Relaxed crystal structures

SrMg3Pt2 (P6/mmm), relaxed in r2SCAN:
{"group": "P6/mmm", "cell": {"a": 5.97, "c": 4.163}, "sites": [["Sr", "1a", 0, 0, 0], ["Pt", "2c", "1/3", "2/3", 0], ["Mg", "3g", 0.5, 0, 0.5]]}

SrMgPt (P4/nmm), relaxed in r2SCAN:
{"group": "P4/nmm", "origin": 2, "cell": {"a": 4.367, "c": 7.72}, "sites": [["Sr", "2c", 0.25, 0.25, 0.348], ["Mg", "2a", 0.75, 0.25, 0], ["Pt", "2c", 0.25, 0.25, 0.7884]]}

Sr2MgRuSi2 (P4/nmm), relaxed in r2SCAN:
{"group": "P4/nmm", "origin": 2, "cell": {"a": 4.385, "c": 14.899}, "sites": [["Sr", "2c", 0.25, 0.25, 0.1772], ["Sr", "2c", 0.25, 0.25, 0.6513], ["Mg", "2a", 0.75, 0.25, 0], ["Ru", "2b", 0.75, 0.25, 0.5], ["Si", "2c", 0.25, 0.25, 0.8868], ["Si", "2c", 0.25, 0.25, 0.429]]}

Sr2MgRuSi2 (P4/nmm), relaxed in PBEsol:
{"group": "P4/nmm", "origin": 2, "cell": {"a": 4.348, "c": 14.767}, "sites": [["Sr", "2c", 0.25, 0.25, 0.1782], ["Sr", "2c", 0.25, 0.25, 0.6517], ["Mg", "2a", 0.75, 0.25, 0], ["Ru", "2b", 0.75, 0.25, 0.5], ["Si", "2c", 0.25, 0.25, 0.885], ["Si", "2c", 0.25, 0.25, 0.4279]]}

Sr2MgOsSi2 (P4/nmm), relaxed in PBEsol:
{"group": "P4/nmm", "origin": 2, "cell": {"a": 4.341, "c": 14.878}, "sites": [["Sr", "2c", 0.25, 0.25, 0.1772], ["Sr", "2c", 0.25, 0.25, 0.6528], ["Mg", "2a", 0.75, 0.25, 0], ["Os", "2b", 0.75, 0.25, 0.5], ["Si", "2c", 0.25, 0.25, 0.8857], ["Si", "2c", 0.25, 0.25, 0.4269]]}

Sr3MgOs2Si3 (P4/nmm), relaxed in PBEsol:
{"group": "P4/nmm", "origin": 2, "cell": {"a": 4.306, "c": 22.395}, "sites": [["Sr", "2c", 0.25, 0.25, 0.1187], ["Sr", "2c", 0.25, 0.25, 0.4385], ["Sr", "2c", 0.25, 0.25, 0.7673], ["Mg", "2a", 0.75, 0.25, 0], ["Os", "4f", 0.75, 0.25, 0.3349], ["Si", "2c", 0.25, 0.25, 0.9236], ["Si", "2c", 0.25, 0.25, 0.286], ["Si", "2c", 0.25, 0.25, 0.6161]]}

SrMgRuSi2 (P4/nmm), relaxed in PBEsol:
{"group": "P4/nmm", "origin": 2, "cell": {"a": 4.313, "c": 10.39}, "sites": [["Sr", "2c", 0.25, 0.25, 0.2683], ["Mg", "2a", 0.75, 0.25, 0], ["Ru", "2b", 0.75, 0.25, 0.5], ["Si", "2c", 0.25, 0.25, 0.842], ["Si", "2c", 0.25, 0.25, 0.5997]]}

Sr2MgOsSi2 (P4/nmm), relaxed in r2SCAN:
{"group": "P4/nmm", "origin": 2, "cell": {"a": 4.376, "c": 15.027}, "sites": [["Sr", "2c", 0.25, 0.25, 0.176], ["Sr", "2c", 0.25, 0.25, 0.6522], ["Mg", "2a", 0.75, 0.25, 0], ["Os", "2b", 0.75, 0.25, 0.5], ["Si", "2c", 0.25, 0.25, 0.8876], ["Si", "2c", 0.25, 0.25, 0.4286]]}
